Relaxed crystal structures

MnFe5Al4 (C2/m), relaxed in r2SCAN:
{"group": "C2/m", "cell": {"a": 8.261, "b": 3.724, "c": 8.378, "beta": 90.92}, "sites": [["Mn", "2a", 0, 0, 0], ["Fe", "2d", 0, 0.5, 0.5], ["Fe", "4i", 0.0945, 0, 0.3078], ["Fe", "4i", 0.3081, 0, 0.889], ["Al", "4i", 0.2017, 0, 0.5991], ["Al", "4i", 0.3941, 0, 0.1921]]}

MnCo3Al4 (I4/mmm), relaxed in r2SCAN:
{"group": "I4/mmm", "cell": {"a": 5.85, "c": 5.571}, "sites": [["Mn", "2a", 0, 0, 0], ["Co", "2b", 0, 0, 0.5], ["Co", "4c", 0, 0.5, 0], ["Al", "8f", 0.25, 0.25, 0.25]]}
